Relaxed structures from a DFT study of CH3NCNCH3 adsorbed on Si-terminated CoSi2(111) precovered with 16.1 Si per nm²

They can include metastable forms and reference structures, such as a clean host or a free molecule. Learned potentials proposed many of the starting structures, and made any amorphous part.

A slab (C3Co36H6N2Si90), relaxed in rev-vdW-DF2 with the first 54 atoms held:
137
Lattice="11.3475 0 0 -5.6737 9.8272 0 0 0 30" pbc="T T F"
Si 0 2.184 6
Si 3.783 2.184 6
Si 7.565 2.184 6
Si -1.891 5.46 6
Si 1.891 5.46 6
Si 5.674 5.46 6
Si -3.782 8.735 6
Si 0 8.735 6
Si 3.783 8.735 6
Co 1.891 1.092 6.772
Co 5.674 1.092 6.772
Co 9.456 1.092 6.772
Co 0 4.368 6.772
Co 3.783 4.368 6.772
Co 7.565 4.368 6.772
Co -1.891 7.643 6.772
Co 1.891 7.643 6.772
Co 5.674 7.643 6.772
Si 0 0 7.544
Si 3.783 0 7.544
Si 7.565 0 7.544
Si -1.891 3.276 7.544
Si 1.891 3.276 7.544
Si 5.674 3.276 7.544
Si -3.783 6.552 7.544
Si 0 6.552 7.544
Si 3.783 6.552 7.544
Si 1.891 1.092 9.088
Si 5.674 1.092 9.088
Si 9.456 1.092 9.088
Si 0 4.368 9.088
Si 3.783 4.368 9.088
Si 7.565 4.368 9.088
Si -1.891 7.643 9.088
Si 1.891 7.643 9.088
Si 5.674 7.643 9.088
Co 0 0 9.861
Co 3.783 0 9.861
Co 7.565 0 9.861
Co -1.891 3.276 9.861
Co 1.891 3.276 9.861
Co 5.674 3.276 9.861
Co -3.783 6.552 9.861
Co 0 6.552 9.861
Co 3.783 6.552 9.861
Si 0 2.184 10.633
Si 3.783 2.184 10.633
Si 7.565 2.184 10.633
Si -1.891 5.46 10.633
Si 1.891 5.46 10.633
Si 5.674 5.46 10.633
Si -3.782 8.735 10.633
Si 0 8.735 10.633
Si 3.783 8.735 10.633
Si 0.037 -0.001 12.185
Si 1.907 3.242 12.185
Si -1.863 3.26 12.186
Si 5.703 3.258 12.182
Si -3.753 6.536 12.182
Si 0.024 6.526 12.182
Si 3.811 6.536 12.184
Si -1.872 9.815 12.178
Si 1.924 9.818 12.181
Co 3.803 2.166 12.946
Co 1.911 5.424 12.935
Co 5.7 5.445 12.946
Co 0.017 8.723 12.921
Co 3.822 8.736 12.938
Co 0.008 2.176 12.99
Co 7.596 2.168 12.956
Co -1.862 5.444 12.956
Co -3.755 8.725 12.951
Si 1.917 7.627 13.639
Si 1.905 1.084 13.725
Si 5.688 1.086 13.698
Si 3.808 4.349 13.701
Si 7.586 4.357 13.709
Si -1.88 7.632 13.708
Si 5.704 7.63 13.703
Si 9.475 1.084 13.757
Si 0.016 4.355 13.753
Si 3.788 2.167 15.244
Si 7.586 2.201 15.247
Si -1.89 5.439 15.25
Si 1.926 5.407 15.219
Si 5.704 5.444 15.242
Si -0.009 8.733 15.188
Si 3.847 8.728 15.223
Si -0.01 2.187 15.305
Si -3.76 8.735 15.252
Co 1.93 7.617 15.939
Co 1.893 1.09 16.068
Co 5.687 1.075 16.053
Co 3.806 4.341 16.05
Co 7.586 4.358 16.069
Co -1.865 7.639 16.073
Co 5.708 7.637 16.054
Co 9.439 1.068 16.173
Co 0.013 4.39 16.154
Si 1.882 9.78 16.532
Si 0.038 6.578 16.587
Si 3.824 6.527 16.715
Si 3.785 0.002 16.792
Si -1.882 3.274 16.84
Si 1.909 3.275 16.813
Si 5.694 3.264 16.776
Si -3.76 6.543 16.781
Si -5.662 9.814 16.821
Si 1.98 7.591 18.174
Si 1.878 1.112 18.393
Si 5.655 1.096 18.373
Si 3.814 4.358 18.374
Si 7.582 4.373 18.391
Si 5.712 7.635 18.378
Si -1.873 7.682 18.396
Si 9.435 1.043 18.545
Si 0.039 4.428 18.514
Si 1.773 9.643 19.316
Si 3.758 0.038 19.43
Si -1.883 3.292 19.446
Si 5.697 3.28 19.427
Si 3.803 6.55 19.379
Si -3.753 6.553 19.432
Si 0.116 6.743 19.361
Si 1.94 3.279 19.455
Si -5.632 9.798 19.459
N 1.301 8.947 20.878
C 0.596 7.745 21.033
H -0.711 5.606 21.413
H 7.74 0.819 21.854
C 1.534 9.718 22.11
N 0.227 7.359 22.191
C -0.51 6.141 22.374
H 6.252 0.135 22.598
H -1.481 6.351 22.85
H 2.141 9.132 22.817
H 0.045 5.453 23.031

A slab (C3Co36H6N2Si90), relaxed in rev-vdW-DF2 with the first 54 atoms held:
137
Lattice="11.3475 0 0 -5.6737 9.8272 0 0 0 30" pbc="T T F"
Si 0 2.184 6
Si 3.783 2.184 6
Si 7.565 2.184 6
Si -1.891 5.46 6
Si 1.891 5.46 6
Si 5.674 5.46 6
Si -3.782 8.735 6
Si 0 8.735 6
Si 3.783 8.735 6
Co 1.891 1.092 6.772
Co 5.674 1.092 6.772
Co 9.456 1.092 6.772
Co 0 4.368 6.772
Co 3.783 4.368 6.772
Co 7.565 4.368 6.772
Co -1.891 7.643 6.772
Co 1.891 7.643 6.772
Co 5.674 7.643 6.772
Si 0 0 7.544
Si 3.783 0 7.544
Si 7.565 0 7.544
Si -1.891 3.276 7.544
Si 1.891 3.276 7.544
Si 5.674 3.276 7.544
Si -3.783 6.552 7.544
Si 0 6.552 7.544
Si 3.783 6.552 7.544
Si 1.891 1.092 9.088
Si 5.674 1.092 9.088
Si 9.456 1.092 9.088
Si 0 4.368 9.088
Si 3.783 4.368 9.088
Si 7.565 4.368 9.088
Si -1.891 7.643 9.088
Si 1.891 7.643 9.088
Si 5.674 7.643 9.088
Co 0 0 9.861
Co 3.783 0 9.861
Co 7.565 0 9.861
Co -1.891 3.276 9.861
Co 1.891 3.276 9.861
Co 5.674 3.276 9.861
Co -3.783 6.552 9.861
Co 0 6.552 9.861
Co 3.783 6.552 9.861
Si 0 2.184 10.633
Si 3.783 2.184 10.633
Si 7.565 2.184 10.633
Si -1.891 5.46 10.633
Si 1.891 5.46 10.633
Si 5.674 5.46 10.633
Si -3.782 8.735 10.633
Si 0 8.735 10.633
Si 3.783 8.735 10.633
Si -1.866 3.255 12.181
Si 1.919 3.26 12.183
Si 5.701 3.261 12.181
Si -3.76 6.539 12.18
Si 0.03 6.54 12.181
Si 3.817 6.545 12.185
Si -5.651 9.8 12.185
Si -1.865 9.811 12.181
Si 1.919 9.811 12.185
Co 0.021 2.155 12.939
Co 3.807 2.17 12.947
Co -1.872 5.448 12.932
Co 1.926 5.455 12.939
Co 7.591 2.169 12.952
Co 5.7 5.449 12.951
Co -3.76 8.718 12.951
Co 0.026 8.72 12.952
Co 3.798 8.726 12.973
Si 1.917 1.075 13.705
Si 5.691 1.082 13.707
Si 9.473 1.079 13.737
Si 0.026 4.353 13.663
Si 3.81 4.354 13.705
Si 7.576 4.357 13.707
Si -1.876 7.639 13.708
Si 1.911 7.636 13.737
Si 5.69 7.634 13.724
Si 0.037 2.14 15.223
Si 3.805 2.171 15.244
Si 7.56 2.161 15.242
Si 1.948 5.449 15.223
Si -1.897 5.463 15.202
Si 0.018 8.751 15.243
Si 5.693 5.459 15.251
Si -3.772 8.719 15.251
Si 3.785 8.734 15.282
Co 0.035 4.347 15.986
Co 1.912 1.07 16.056
Co 5.69 1.083 16.066
Co 9.468 1.1 16.123
Co 3.812 4.361 16.055
Co 7.589 4.362 16.073
Co -1.874 7.625 16.074
Co 1.89 7.629 16.122
Co 5.681 7.639 16.07
Si -1.862 3.284 16.551
Si 0.008 6.522 16.551
Si 1.928 3.254 16.741
Si 5.691 3.265 16.781
Si -3.779 6.55 16.799
Si 3.792 6.541 16.807
Si -5.66 9.825 16.807
Si -1.874 9.818 16.781
Si 1.899 9.823 16.82
Si 0.063 4.332 18.246
Si 1.903 1.084 18.379
Si 5.673 1.093 18.386
Si 3.795 4.362 18.379
Si 7.548 4.4 18.399
Si -1.927 7.642 18.4
Si 5.646 7.66 18.396
Si 9.467 1.139 18.478
Si 1.857 7.612 18.477
Si -1.83 3.428 19.322
Si -0.099 6.423 19.322
Si 0.019 0.006 19.447
Si 3.783 0.007 19.43
Si 7.553 0.007 19.435
Si 1.903 3.269 19.399
Si 5.668 3.273 19.43
Si 3.788 6.533 19.447
Si 7.516 6.58 19.442
N -1.549 3.875 21.086
N -0.338 5.953 21.086
C -0.931 4.906 21.657
H 8.127 2.773 21.801
H -0.194 7.947 21.807
H 9.691 1.899 21.872
H 1.335 7.012 21.867
C 9.204 2.878 22.007
C 0.244 6.956 22.008
H 9.351 3.225 23.037
H 0.019 6.654 23.038

A slab (C3Co36H6N2Si90), relaxed in rev-vdW-DF2 with the first 54 atoms held:
137
Lattice="11.3475 0 0 -5.6737 9.8272 0 0 0 30" pbc="T T F"
Si 0 2.184 6
Si 3.783 2.184 6
Si 7.565 2.184 6
Si -1.891 5.46 6
Si 1.891 5.46 6
Si 5.674 5.46 6
Si -3.782 8.735 6
Si 0 8.735 6
Si 3.783 8.735 6
Co 1.891 1.092 6.772
Co 5.674 1.092 6.772
Co 9.456 1.092 6.772
Co 0 4.368 6.772
Co 3.783 4.368 6.772
Co 7.565 4.368 6.772
Co -1.891 7.643 6.772
Co 1.891 7.643 6.772
Co 5.674 7.643 6.772
Si 0 0 7.544
Si 3.783 0 7.544
Si 7.565 0 7.544
Si -1.891 3.276 7.544
Si 1.891 3.276 7.544
Si 5.674 3.276 7.544
Si -3.783 6.552 7.544
Si 0 6.552 7.544
Si 3.783 6.552 7.544
Si 1.891 1.092 9.088
Si 5.674 1.092 9.088
Si 9.456 1.092 9.088
Si 0 4.368 9.088
Si 3.783 4.368 9.088
Si 7.565 4.368 9.088
Si -1.891 7.643 9.088
Si 1.891 7.643 9.088
Si 5.674 7.643 9.088
Co 0 0 9.861
Co 3.783 0 9.861
Co 7.565 0 9.861
Co -1.891 3.276 9.861
Co 1.891 3.276 9.861
Co 5.674 3.276 9.861
Co -3.783 6.552 9.861
Co 0 6.552 9.861
Co 3.783 6.552 9.861
Si 0 2.184 10.633
Si 3.783 2.184 10.633
Si 7.565 2.184 10.633
Si -1.891 5.46 10.633
Si 1.891 5.46 10.633
Si 5.674 5.46 10.633
Si -3.782 8.735 10.633
Si 0 8.735 10.633
Si 3.783 8.735 10.633
Si -1.856 3.265 12.179
Si 1.91 3.278 12.185
Si 5.698 3.268 12.181
Si -3.759 6.533 12.181
Si 0.035 6.52 12.186
Si 3.809 6.534 12.185
Si -5.653 9.81 12.183
Si -1.867 9.811 12.181
Si 1.921 9.805 12.182
Co 0.023 2.174 12.948
Co 3.793 2.186 12.937
Co 7.599 2.175 12.921
Co -1.866 5.44 12.947
Co -3.761 8.721 12.945
Co 0.029 8.701 12.935
Co 5.692 5.443 12.96
Co 1.927 5.456 12.993
Co 3.8 8.716 12.958
Si 5.687 1.079 13.634
Si 1.903 1.081 13.703
Si 9.484 1.082 13.702
Si 0.024 4.359 13.724
Si 7.588 4.363 13.709
Si -1.878 7.623 13.7
Si 5.693 7.632 13.71
Si 3.8 4.362 13.757
Si 1.913 7.632 13.755
Si 0.018 2.188 15.246
Si 3.754 2.181 15.221
Si 7.605 2.193 15.189
Si -1.87 5.44 15.249
Si -3.777 8.718 15.241
Si -0.006 8.679 15.217
Si 3.819 8.711 15.25
Si 1.933 5.467 15.307
Si 5.69 5.469 15.253
Co 5.664 1.063 15.93
Co -1.883 7.615 16.048
Co 1.889 1.085 16.053
Co 9.469 1.091 16.063
Co 7.582 4.345 16.079
Co 0.028 4.368 16.066
Co 5.687 7.632 16.067
Co 3.828 4.347 16.163
Co 1.91 7.671 16.169
Si 7.558 0.032 16.532
Si 5.706 3.223 16.576
Si -1.905 9.799 16.712
Si -1.859 3.275 16.797
Si 1.908 3.263 16.816
Si -3.772 6.538 16.779
Si 3.804 6.55 16.844
Si 0.009 6.55 16.816
Si -5.665 9.816 16.778
Si 5.605 1.065 18.164
Si 1.895 1.083 18.375
Si 9.504 1.124 18.382
Si 0.055 4.387 18.391
Si 7.637 4.354 18.403
Si -1.891 7.631 18.372
Si 5.698 7.638 18.391
Si 3.833 4.328 18.531
Si 1.88 7.717 18.541
Si 7.483 0.239 19.324
Si 5.802 3.141 19.34
Si -1.805 3.298 19.44
Si -3.764 6.546 19.434
Si 3.809 6.569 19.444
Si -5.647 9.818 19.429
Si -1.877 9.823 19.374
Si 1.892 3.244 19.459
Si -0.019 6.553 19.455
N 7.137 1.069 20.865
C 6.183 2.124 20.956
H 9.04 0.538 21.606
C 8.066 0.876 21.995
N 5.491 2.477 21.971
H 8.228 1.832 22.513
H 7.705 0.129 22.718
H 5.479 0.582 22.956
C 5.4 1.662 23.173
H 4.429 1.861 23.646
H 6.182 1.93 23.902
